Relaxed structures from a DFT study of P at the coincidence interface of Ru(0001) with Ti-terminated TiN(111)

They can include metastable forms and reference structures, such as a clean host or a free molecule. Learned potentials proposed many of the starting structures, and made any amorphous part.

A periodic cell (N39PRu95Ti52), relaxed in r2SCAN with the first 42 atoms held:
187
Lattice="10.8172 0 0 -5.4086 9.368 0 5.4086 -3.1227 22.3658" pbc="T T T"
N 11.245 -1.65 18.346
N 12.058 1.209 18.323
N 4.123 1.935 18.346
N 9.988 3.342 18.346
N 8.332 -2.351 18.398
N 14.12 -0.964 18.357
N 6.186 -0.238 18.398
N 9.146 0.509 18.357
N 7.038 2.648 18.37
N 2.091 4.081 18.357
N 4.997 4.837 18.37
N 7.913 5.509 18.37
N 0.021 6.216 18.398
Ti 4.906 -1.505 19.528
Ti 7.875 -0.608 19.528
Ti 10.822 0.037 19.503
Ti 2.873 0.724 19.503
Ti 5.772 1.468 19.542
Ti 11.661 2.865 19.503
Ti 6.649 4.332 19.535
Ti 9.567 5.004 19.542
Ti 1.758 5.74 19.528
Ti 4.608 6.523 19.542
Ti 12.869 -2.195 19.551
Ti 8.705 2.208 19.551
Ti 3.782 3.613 19.551
Ru 5.323 3.512 21.736
Ru 8.022 3.593 21.736
Ru 6.603 5.89 21.736
Ru 10.685 -1.152 21.754
Ru 13.416 -1.059 21.762
Ru 3.972 1.2 21.754
Ru 6.758 1.179 21.762
Ru 9.415 1.167 21.762
Ru 12.058 1.209 21.77
Ru 2.526 3.518 21.762
Ru 10.7 3.578 21.754
Ru 3.865 5.813 21.762
Ru 9.325 6.002 21.762
Ru 8.022 -1.197 21.864
Ru 5.342 -1.083 21.864
Ru 1.175 5.907 21.864
Ru 5.273 0.407 1.533
Ru 7.971 0.439 1.529
Ru 6.634 2.766 1.523
Ru -0.088 5.109 1.534
Ru 2.607 5.133 1.533
Ru 5.295 5.127 1.524
Ru 8.007 5.107 1.522
Ru -1.463 7.429 1.535
Ru 1.236 7.456 1.507
Ru 3.932 7.484 1.536
Ru 2.585 0.401 1.586
Ru 10.679 0.448 1.587
Ru 1.264 2.784 1.587
Ru 3.947 2.764 1.551
Ru 9.354 2.784 1.56
Ru 6.633 7.454 1.554
Ru 6.635 -0.356 3.648
Ru 5.294 1.984 3.645
Ru 7.987 1.995 3.646
Ru 3.944 4.34 3.647
Ru -2.828 6.669 3.65
Ru -0.113 6.675 3.648
Ru 1.22 -0.36 3.676
Ru 3.94 -0.372 3.655
Ru 9.322 -0.345 3.659
Ru -0.124 2.006 3.67
Ru 2.599 1.988 3.674
Ru -1.47 4.346 3.652
Ru 6.642 4.336 3.651
Ru 1.247 4.355 3.662
Ru 2.585 6.686 3.651
Ru 5.278 6.677 3.656
Ru 2.573 0.419 5.797
Ru 5.281 0.427 5.814
Ru 7.981 0.437 5.82
Ru 10.68 0.446 5.801
Ru 1.244 2.796 5.778
Ru 3.955 2.775 5.806
Ru 6.643 2.783 5.814
Ru 9.336 2.795 5.82
Ru -0.128 5.125 5.819
Ru 2.592 5.121 5.822
Ru 5.292 5.111 5.825
Ru 7.988 5.117 5.826
Ru -1.488 7.448 5.823
Ru 6.625 7.448 5.825
Ru 1.224 7.455 5.822
Ru 3.928 7.471 5.826
Ru 3.9 -0.355 7.917
Ru 6.613 -0.352 7.924
Ru 9.325 -0.314 7.943
Ru 11.988 -0.336 7.899
Ru 2.602 1.982 7.873
Ru 5.308 1.987 7.909
Ru 7.998 2.006 7.907
Ru 10.715 2.051 7.863
Ru 3.949 4.318 7.927
Ru 1.246 4.358 7.922
Ru -0.139 6.68 7.949
Ru 2.587 6.686 7.937
Ru 5.268 6.669 7.936
Ru 7.96 6.685 7.94
Ru 6.638 4.339 7.965
Ru 9.335 4.322 7.998
Ru 2.477 0.416 9.979
Ru 1.422 2.825 10.002
Ru 5.233 0.373 10.052
Ru 7.899 0.414 10.05
Ru 10.521 0.726 10.066
Ru 4.011 2.669 10.056
Ru 6.69 2.766 10.085
P 9.675 3.066 10.095
Ru 5.268 5.072 10.102
Ru -0.027 5.193 10.122
Ru 2.602 5.155 10.061
Ru 7.921 5.199 10.137
Ru -1.518 7.486 10.079
Ru 1.256 7.489 10.059
Ru 3.884 7.538 10.073
Ru 6.533 7.489 10.075
Ti 8.7 2.119 12.24
Ti 5.027 -1.44 12.319
Ti 7.912 -0.752 12.327
Ti 10.863 -0.101 12.29
Ti 2.994 0.785 12.301
Ti 5.849 1.478 12.275
Ti 0.732 2.896 12.305
Ti 3.733 3.656 12.289
Ti 6.646 4.333 12.306
Ti 9.519 5.053 12.292
Ti 1.642 5.79 12.338
Ti 4.602 6.454 12.281
Ti 7.531 7.197 12.301
N 12.533 -0.471 13.444
N 10.38 1.641 13.435
N 2.464 2.438 13.434
N 8.308 3.816 13.448
N 9.58 -1.212 13.475
N 4.6 0.25 13.474
N 7.483 0.947 13.464
N 5.389 3.145 13.458
N 0.394 4.57 13.477
N 3.315 5.313 13.485
N 6.265 6.013 13.466
N -1.633 6.72 13.487
N 1.252 7.453 13.504
Ti 12.065 1.201 14.637
Ti 11.244 -1.679 14.675
Ti 3.341 -0.954 14.666
Ti 6.24 -0.234 14.672
Ti 9.154 0.49 14.652
Ti 4.158 1.938 14.668
Ti 7.064 2.635 14.659
Ti 9.971 3.356 14.668
Ti 2.074 4.09 14.666
Ti 4.986 4.827 14.676
Ti 7.915 5.517 14.678
Ti 0.01 6.245 14.684
Ti 2.914 6.979 14.682
N 12.908 -2.162 15.911
N 4.995 -1.438 15.932
N 7.9 -0.711 15.931
N 10.817 0.005 15.899
N 2.908 0.73 15.896
N 5.813 1.451 15.917
N 8.724 2.16 15.903
N 11.64 2.884 15.895
N 3.738 3.619 15.909
N 6.654 4.327 15.913
N 9.568 5.036 15.919
N 1.665 5.773 15.935
N 4.583 6.499 15.923
Ti 10.393 1.677 17.149
Ti 6.651 -1.914 17.198
Ti 9.565 -1.188 17.165
Ti 12.487 -0.472 17.152
Ti 4.567 0.245 17.166
Ti 7.471 0.969 17.16
Ti 2.484 2.417 17.151
Ti 5.389 3.138 17.154
Ti 8.315 3.83 17.157
Ti 0.414 4.566 17.168
Ti 3.331 5.301 17.16
Ti 6.25 6.022 17.158
Ti 9.15 6.719 17.16

A periodic cell (N39PRu95Ti52), relaxed in r2SCAN with the first 42 atoms held:
187
Lattice="10.8172 0 0 -5.4086 9.368 0 5.4086 -3.1227 22.3658" pbc="T T T"
N 11.245 -1.65 18.346
N 12.058 1.209 18.323
N 4.123 1.935 18.346
N 9.988 3.342 18.346
N 8.332 -2.351 18.398
N 14.12 -0.964 18.357
N 6.186 -0.238 18.398
N 9.146 0.509 18.357
N 7.038 2.648 18.37
N 2.091 4.081 18.357
N 4.997 4.837 18.37
N 7.913 5.509 18.37
N 0.021 6.216 18.398
Ti 4.906 -1.505 19.528
Ti 7.875 -0.608 19.528
Ti 10.822 0.037 19.503
Ti 2.873 0.724 19.503
Ti 5.772 1.468 19.542
Ti 11.661 2.865 19.503
Ti 6.649 4.332 19.535
Ti 9.567 5.004 19.542
Ti 1.758 5.74 19.528
Ti 4.608 6.523 19.542
Ti 12.869 -2.195 19.551
Ti 8.705 2.208 19.551
Ti 3.782 3.613 19.551
Ru 5.323 3.512 21.736
Ru 8.022 3.593 21.736
Ru 6.603 5.89 21.736
Ru 10.685 -1.152 21.754
Ru 13.416 -1.059 21.762
Ru 3.972 1.2 21.754
Ru 6.758 1.179 21.762
Ru 9.415 1.167 21.762
Ru 12.058 1.209 21.77
Ru 2.526 3.518 21.762
Ru 10.7 3.578 21.754
Ru 3.865 5.813 21.762
Ru 9.325 6.002 21.762
Ru 8.022 -1.197 21.864
Ru 5.342 -1.083 21.864
Ru 1.175 5.907 21.864
Ru 5.274 0.403 1.531
Ru 7.971 0.433 1.531
Ru 3.948 2.76 1.549
Ru 6.635 2.764 1.532
Ru -0.088 5.105 1.535
Ru 2.61 5.129 1.534
Ru 5.294 5.123 1.521
Ru 8.007 5.104 1.523
Ru -1.462 7.425 1.535
Ru 1.237 7.454 1.508
Ru 3.931 7.48 1.536
Ru 2.585 0.398 1.585
Ru 10.679 0.443 1.586
Ru 1.263 2.78 1.587
Ru 9.355 2.779 1.551
Ru 6.633 7.451 1.552
Ru 5.296 1.975 3.647
Ru 7.987 1.988 3.645
Ru 6.639 4.328 3.643
Ru -2.823 6.662 3.645
Ru 5.275 6.67 3.648
Ru 1.222 -0.366 3.672
Ru 3.946 -0.379 3.655
Ru 6.634 -0.362 3.657
Ru 9.323 -0.355 3.653
Ru -0.121 1.998 3.672
Ru 2.597 1.983 3.672
Ru -1.465 4.338 3.655
Ru 1.247 4.345 3.659
Ru 3.945 4.331 3.654
Ru -0.111 6.668 3.653
Ru 2.583 6.676 3.653
Ru 2.582 0.409 5.791
Ru 5.288 0.417 5.821
Ru 7.984 0.435 5.819
Ru 10.678 0.428 5.795
Ru 1.242 2.772 5.796
Ru 3.957 2.76 5.813
Ru 6.643 2.77 5.828
Ru 9.341 2.785 5.806
Ru -0.125 5.112 5.826
Ru 2.597 5.105 5.826
Ru 5.289 5.102 5.821
Ru 7.982 5.107 5.815
Ru -1.483 7.435 5.821
Ru 3.926 7.448 5.825
Ru 6.623 7.431 5.812
Ru 1.23 7.453 5.828
Ru 3.914 -0.379 7.908
Ru 12.012 -0.371 7.88
Ru 9.317 -0.347 7.922
Ru 2.605 1.961 7.874
Ru 5.314 1.967 7.922
Ru 8 2.02 7.93
Ru 10.706 2.009 7.881
Ru 1.244 4.323 7.919
Ru 3.946 4.299 7.936
Ru 9.339 4.352 7.936
Ru -0.129 6.674 7.941
Ru 2.582 6.654 7.945
Ru 5.263 6.656 7.927
Ru 7.959 6.661 7.935
Ru 6.633 -0.347 7.953
Ru 6.635 4.307 7.967
Ru 2.529 0.366 9.967
Ru 10.655 0.486 9.967
Ru 1.336 2.739 9.975
Ru 5.227 0.305 10.088
Ru 7.968 0.481 10.112
Ru 3.985 2.663 10.074
P 6.952 2.81 10.113
Ru 9.503 2.856 10.094
Ru 2.591 5.066 10.083
Ru 5.234 5.102 10.109
Ru 7.983 5.128 10.118
Ru -0.064 5.151 10.071
Ru -1.503 7.45 10.073
Ru 1.237 7.463 10.061
Ru 3.873 7.481 10.08
Ru 6.533 7.473 10.067
Ti 5.845 1.484 12.238
Ti 5.022 -1.433 12.333
Ti 7.894 -0.742 12.331
Ti 10.839 -0.097 12.299
Ti 2.994 0.799 12.298
Ti 8.708 2.137 12.293
Ti 0.739 2.924 12.314
Ti 3.722 3.659 12.297
Ti 6.635 4.352 12.275
Ti 9.527 5.054 12.297
Ti 1.641 5.8 12.332
Ti 4.595 6.462 12.296
Ti 7.534 7.205 12.29
N 12.526 -0.465 13.435
N 10.378 1.649 13.433
N 2.465 2.445 13.438
N 5.393 3.152 13.438
N 9.567 -1.21 13.479
N 4.6 0.262 13.469
N 7.467 0.951 13.48
N 8.3 3.825 13.453
N 0.394 4.582 13.481
N 3.313 5.323 13.491
N 6.266 6.011 13.458
N -1.639 6.73 13.488
N 1.246 7.459 13.512
Ti 12.066 1.207 14.633
Ti 11.244 -1.675 14.67
Ti 3.333 -0.952 14.663
Ti 6.227 -0.228 14.673
Ti 9.15 0.481 14.666
Ti 4.155 1.94 14.658
Ti 7.049 2.642 14.666
Ti 9.975 3.362 14.675
Ti 2.072 4.097 14.67
Ti 4.989 4.829 14.671
Ti 7.916 5.525 14.669
Ti 0.005 6.248 14.685
Ti 2.912 6.987 14.686
N 12.905 -2.158 15.909
N 4.989 -1.434 15.934
N 7.895 -0.71 15.935
N 10.816 0.007 15.897
N 2.91 0.734 15.895
N 5.81 1.455 15.915
N 8.719 2.164 15.907
N 11.64 2.888 15.898
N 3.739 3.622 15.907
N 6.651 4.33 15.911
N 9.565 5.041 15.922
N 1.663 5.776 15.937
N 4.582 6.5 15.922
Ti 12.486 -0.47 17.149
Ti 6.65 -1.913 17.198
Ti 9.565 -1.188 17.169
Ti 4.565 0.248 17.164
Ti 7.472 0.971 17.159
Ti 10.392 1.679 17.15
Ti 2.483 2.419 17.151
Ti 5.386 3.139 17.155
Ti 8.314 3.832 17.155
Ti 0.413 4.568 17.169
Ti 3.33 5.302 17.162
Ti 6.25 6.022 17.154
Ti 9.151 6.722 17.163

A periodic cell (N39PRu95Ti52), relaxed in r2SCAN with the first 42 atoms held:
187
Lattice="10.8172 0 0 -5.4086 9.368 0 5.4086 -3.1227 22.3658" pbc="T T T"
N 11.245 -1.65 18.346
N 12.058 1.209 18.323
N 4.123 1.935 18.346
N 9.988 3.342 18.346
N 8.332 -2.351 18.398
N 14.12 -0.964 18.357
N 6.186 -0.238 18.398
N 9.146 0.509 18.357
N 7.038 2.648 18.37
N 2.091 4.081 18.357
N 4.997 4.837 18.37
N 7.913 5.509 18.37
N 0.021 6.216 18.398
Ti 4.906 -1.505 19.528
Ti 7.875 -0.608 19.528
Ti 10.822 0.037 19.503
Ti 2.873 0.724 19.503
Ti 5.772 1.468 19.542
Ti 11.661 2.865 19.503
Ti 6.649 4.332 19.535
Ti 9.567 5.004 19.542
Ti 1.758 5.74 19.528
Ti 4.608 6.523 19.542
Ti 12.869 -2.195 19.551
Ti 8.705 2.208 19.551
Ti 3.782 3.613 19.551
Ru 5.323 3.512 21.736
Ru 8.022 3.593 21.736
Ru 6.603 5.89 21.736
Ru 10.685 -1.152 21.754
Ru 13.416 -1.059 21.762
Ru 3.972 1.2 21.754
Ru 6.758 1.179 21.762
Ru 9.415 1.167 21.762
Ru 12.058 1.209 21.77
Ru 2.526 3.518 21.762
Ru 10.7 3.578 21.754
Ru 3.865 5.813 21.762
Ru 9.325 6.002 21.762
Ru 8.022 -1.197 21.864
Ru 5.342 -1.083 21.864
Ru 1.175 5.907 21.864
Ru 5.28 0.413 1.532
Ru 7.978 0.443 1.531
Ru 3.951 2.769 1.549
Ru 6.642 2.774 1.522
Ru -0.081 5.115 1.534
Ru 2.612 5.14 1.532
Ru 5.299 5.132 1.52
Ru 8.013 5.113 1.521
Ru -1.457 7.438 1.541
Ru 1.241 7.46 1.507
Ru 3.938 7.492 1.54
Ru 2.587 0.407 1.592
Ru 10.688 0.453 1.591
Ru 1.268 2.789 1.592
Ru 9.36 2.789 1.551
Ru 6.638 7.462 1.553
Ru 6.648 -0.345 3.649
Ru 5.309 1.996 3.643
Ru 7.996 2.007 3.649
Ru 6.651 4.344 3.648
Ru -1.459 4.355 3.648
Ru 3.953 4.35 3.643
Ru -2.811 6.679 3.644
Ru -0.102 6.688 3.65
Ru 5.284 6.685 3.645
Ru 3.954 -0.358 3.654
Ru 1.23 -0.347 3.694
Ru 9.334 -0.334 3.659
Ru -0.115 2.02 3.672
Ru 2.606 1.999 3.675
Ru 1.256 4.364 3.659
Ru 2.595 6.698 3.65
Ru 2.583 0.436 5.807
Ru 5.31 0.451 5.811
Ru 8.001 0.453 5.832
Ru 10.703 0.457 5.801
Ru 1.247 2.811 5.789
Ru 3.974 2.792 5.799
Ru 6.658 2.8 5.82
Ru 9.345 2.814 5.813
Ru -0.116 5.142 5.817
Ru 2.606 5.138 5.816
Ru 5.296 5.129 5.822
Ru 7.998 5.141 5.824
Ru -1.465 7.471 5.819
Ru 1.242 7.475 5.821
Ru 3.938 7.474 5.824
Ru 6.638 7.457 5.787
P 11.906 -0.48 7.779
Ru 3.972 -0.349 7.907
Ru 6.641 -0.326 7.94
Ru 9.362 -0.33 7.947
Ru 2.61 2.048 7.864
Ru 5.326 2.012 7.933
Ru 8.019 2.035 7.939
Ru 10.708 2.086 7.904
Ru 3.946 4.316 7.923
Ru 1.25 4.372 7.912
Ru 9.344 4.386 7.935
Ru -0.129 6.711 7.943
Ru 2.593 6.698 7.949
Ru 7.984 6.723 7.944
Ru 6.646 4.358 7.965
Ru 5.267 6.675 7.959
Ru 2.408 0.367 9.804
Ru 10.686 0.547 9.994
Ru 1.316 2.81 9.981
Ru 5.283 0.394 10.061
Ru 7.977 0.461 10.079
Ru 3.953 2.68 10.061
Ru 6.693 2.803 10.1
Ru 9.412 2.893 10.072
Ru 2.591 5.122 10.074
Ru 5.26 5.069 10.094
Ru -0.059 5.182 10.076
Ru 7.967 5.177 10.095
Ru -1.503 7.515 10.117
Ru 1.234 7.483 10.069
Ru 3.859 7.523 10.094
Ru 6.53 7.524 10.132
Ti 2.989 0.768 12.205
Ti 5.01 -1.448 12.328
Ti 7.883 -0.756 12.339
Ti 10.821 -0.118 12.297
Ti 5.842 1.474 12.278
Ti 8.7 2.12 12.285
Ti 0.728 2.9 12.31
Ti 3.726 3.643 12.287
Ti 6.651 4.31 12.301
Ti 9.517 5.04 12.287
Ti 1.633 5.784 12.33
Ti 4.591 6.441 12.284
Ti 7.502 7.166 12.293
N 12.519 -0.481 13.418
N 10.376 1.631 13.439
N 2.465 2.416 13.417
N 9.557 -1.228 13.482
N 4.575 0.248 13.457
N 7.462 0.935 13.489
N 5.382 3.139 13.459
N 8.302 3.81 13.463
N 0.388 4.567 13.476
N 3.306 5.305 13.486
N 6.251 5.997 13.467
N -1.643 6.713 13.491
N 1.242 7.442 13.514
Ti 12.065 1.192 14.621
Ti 11.231 -1.687 14.674
Ti 3.325 -0.959 14.652
Ti 6.22 -0.245 14.68
Ti 9.143 0.474 14.666
Ti 4.141 1.926 14.652
Ti 7.049 2.627 14.675
Ti 9.968 3.353 14.674
Ti 2.068 4.084 14.662
Ti 4.98 4.817 14.678
Ti 7.91 5.513 14.679
Ti 0.003 6.234 14.684
Ti 2.906 6.972 14.685
N 12.9 -2.164 15.908
N 4.983 -1.443 15.932
N 7.891 -0.718 15.934
N 10.815 0 15.896
N 2.902 0.723 15.888
N 5.802 1.445 15.918
N 8.719 2.155 15.91
N 11.64 2.877 15.893
N 3.733 3.61 15.907
N 6.648 4.323 15.916
N 9.563 5.033 15.922
N 1.659 5.765 15.936
N 4.577 6.493 15.924
Ti 12.484 -0.473 17.148
Ti 10.392 1.674 17.149
Ti 2.481 2.414 17.149
Ti 6.648 -1.916 17.199
Ti 9.563 -1.192 17.167
Ti 4.562 0.245 17.163
Ti 7.47 0.968 17.163
Ti 5.385 3.134 17.155
Ti 8.314 3.829 17.157
Ti 0.412 4.564 17.169
Ti 3.328 5.297 17.161
Ti 6.249 6.019 17.157
Ti 9.149 6.719 17.159

A periodic cell (N39PRu96Ti52), relaxed in r2SCAN with the first 42 atoms held:
188
Lattice="10.8172 0 0 -5.4086 9.368 0 5.4086 -3.1227 22.3658" pbc="T T T"
N 11.245 -1.65 18.346
N 12.058 1.209 18.323
N 4.123 1.935 18.346
N 9.988 3.342 18.346
N 8.332 -2.351 18.398
N 14.12 -0.964 18.357
N 6.186 -0.238 18.398
N 9.146 0.509 18.357
N 7.038 2.648 18.37
N 2.091 4.081 18.357
N 4.997 4.837 18.37
N 7.913 5.509 18.37
N 0.021 6.216 18.398
Ti 4.906 -1.505 19.528
Ti 7.875 -0.608 19.528
Ti 10.822 0.037 19.503
Ti 2.873 0.724 19.503
Ti 5.772 1.468 19.542
Ti 11.661 2.865 19.503
Ti 6.649 4.332 19.535
Ti 9.567 5.004 19.542
Ti 1.758 5.74 19.528
Ti 4.608 6.523 19.542
Ti 12.869 -2.195 19.551
Ti 8.705 2.208 19.551
Ti 3.782 3.613 19.551
Ru 5.323 3.512 21.736
Ru 8.022 3.593 21.736
Ru 6.603 5.89 21.736
Ru 10.685 -1.152 21.754
Ru 13.416 -1.059 21.762
Ru 3.972 1.2 21.754
Ru 6.758 1.179 21.762
Ru 9.415 1.167 21.762
Ru 12.058 1.209 21.77
Ru 2.526 3.518 21.762
Ru 10.7 3.578 21.754
Ru 3.865 5.813 21.762
Ru 9.325 6.002 21.762
Ru 8.022 -1.197 21.864
Ru 5.342 -1.083 21.864
Ru 1.175 5.907 21.864
Ru 5.268 0.407 1.529
Ru 7.966 0.437 1.526
Ru 3.944 2.763 1.539
Ru 6.63 2.766 1.513
Ru 9.349 2.781 1.542
Ru -0.092 5.109 1.522
Ru 2.604 5.133 1.521
Ru 5.289 5.125 1.511
Ru 8.002 5.104 1.512
Ru -1.468 7.426 1.522
Ru 1.231 7.455 1.502
Ru 3.926 7.483 1.525
Ru 6.627 7.452 1.539
Ru 2.58 0.399 1.575
Ru 10.672 0.445 1.575
Ru 1.257 2.783 1.572
Ru 3.933 -0.37 3.64
Ru 6.626 -0.358 3.623
Ru 9.313 -0.344 3.643
Ru 2.587 1.987 3.648
Ru 5.281 1.979 3.633
Ru 7.98 1.991 3.63
Ru -1.473 4.34 3.631
Ru 1.236 4.35 3.635
Ru 3.931 4.336 3.628
Ru 6.631 4.333 3.624
Ru -2.836 6.662 3.627
Ru -0.117 6.669 3.635
Ru 2.568 6.68 3.633
Ru 5.269 6.672 3.628
Ru 1.211 -0.36 3.654
Ru -0.133 2.002 3.654
Ru 2.56 0.42 5.767
Ru 5.27 0.426 5.803
Ru 7.962 0.44 5.808
Ru 10.665 0.435 5.775
Ru 1.223 2.78 5.771
Ru 3.928 2.774 5.787
Ru 6.632 2.781 5.763
Ru 9.318 2.789 5.791
Ru -0.139 5.118 5.801
Ru 2.574 5.116 5.798
Ru 5.277 5.107 5.792
Ru 7.963 5.111 5.79
Ru -1.5 7.434 5.759
Ru 3.915 7.449 5.773
Ru 6.607 7.429 5.78
Ru 1.211 7.463 5.811
Ru 11.997 -0.377 7.834
Ru 3.851 -0.402 7.855
Ru 9.329 -0.355 7.88
Ru 6.613 -0.338 7.948
Ru 2.571 1.969 7.857
Ru 5.283 2.027 7.869
Ru 7.981 2.029 7.914
Ru 10.681 2.021 7.857
Ru 1.223 4.333 7.886
Ru 3.918 4.323 7.893
Ru 6.617 4.322 7.938
Ru 9.312 4.353 7.908
Ru 5.248 6.649 7.905
Ru -0.172 6.671 7.915
Ru 2.573 6.661 7.911
Ru 7.939 6.668 7.901
Ru 10.722 0.492 9.935
Ru 4.87 0.592 9.888
Ru 1.251 2.771 9.927
Ru 2.418 0.326 9.997
Ru 8.261 0.582 9.993
Ru 3.897 2.793 10.049
Ru 1.204 7.205 9.992
Ru -1.543 7.444 10.049
Ru 3.878 7.49 10.046
Ru 6.633 2.746 10.093
Ru 9.404 2.863 10.071
Ru -0.094 5.101 10.062
Ru 2.581 5.08 10.078
Ru 5.238 5.063 10.085
Ru 7.945 5.141 10.079
Ru 6.512 7.471 10.055
P 6.499 -0.22 10.876
Ti 10.851 -0.09 12.306
Ti 2.992 0.803 12.313
Ti 8.716 2.146 12.323
Ti 0.741 2.93 12.298
Ti 3.751 3.671 12.324
Ti 6.667 4.336 12.293
Ti 9.525 5.052 12.291
Ti 1.651 5.781 12.348
Ti 4.614 6.454 12.286
Ti 7.54 7.206 12.283
Ti 5.012 -1.434 12.383
Ti 5.843 1.513 12.405
Ti 7.977 -0.787 12.5
N 12.53 -0.467 13.446
N 10.399 1.653 13.441
N 2.47 2.448 13.441
N 9.635 -1.227 13.532
N 4.597 0.254 13.508
N 7.49 0.953 13.549
N 5.403 3.171 13.496
N 8.312 3.832 13.475
N 0.398 4.58 13.486
N 3.327 5.319 13.506
N 6.278 6.015 13.468
N -1.639 6.724 13.503
N 1.258 7.443 13.55
Ti 12.07 1.215 14.639
Ti 11.255 -1.679 14.687
Ti 3.331 -0.949 14.68
Ti 6.238 -0.237 14.742
Ti 9.177 0.496 14.704
Ti 4.147 1.944 14.692
Ti 7.068 2.657 14.711
Ti 9.987 3.364 14.677
Ti 2.077 4.091 14.676
Ti 5.001 4.822 14.689
Ti 7.927 5.527 14.68
Ti 0.012 6.239 14.701
Ti 2.935 6.96 14.725
N 12.914 -2.16 15.922
N 4.988 -1.441 15.95
N 10.831 0.007 15.911
N 2.909 0.733 15.907
N 5.811 1.457 15.94
N 8.733 2.166 15.924
N 11.647 2.888 15.905
N 3.74 3.624 15.921
N 6.658 4.337 15.929
N 9.571 5.041 15.93
N 1.666 5.77 15.947
N 4.596 6.499 15.94
N 7.908 -0.714 15.959
Ti 6.653 -1.916 17.212
Ti 9.566 -1.185 17.179
Ti 12.488 -0.47 17.156
Ti 4.564 0.247 17.178
Ti 7.476 0.971 17.179
Ti 10.396 1.682 17.158
Ti 2.484 2.418 17.156
Ti 5.388 3.136 17.166
Ti 8.319 3.834 17.163
Ti 0.416 4.566 17.174
Ti 3.333 5.3 17.17
Ti 6.255 6.021 17.163
Ti 9.155 6.722 17.169
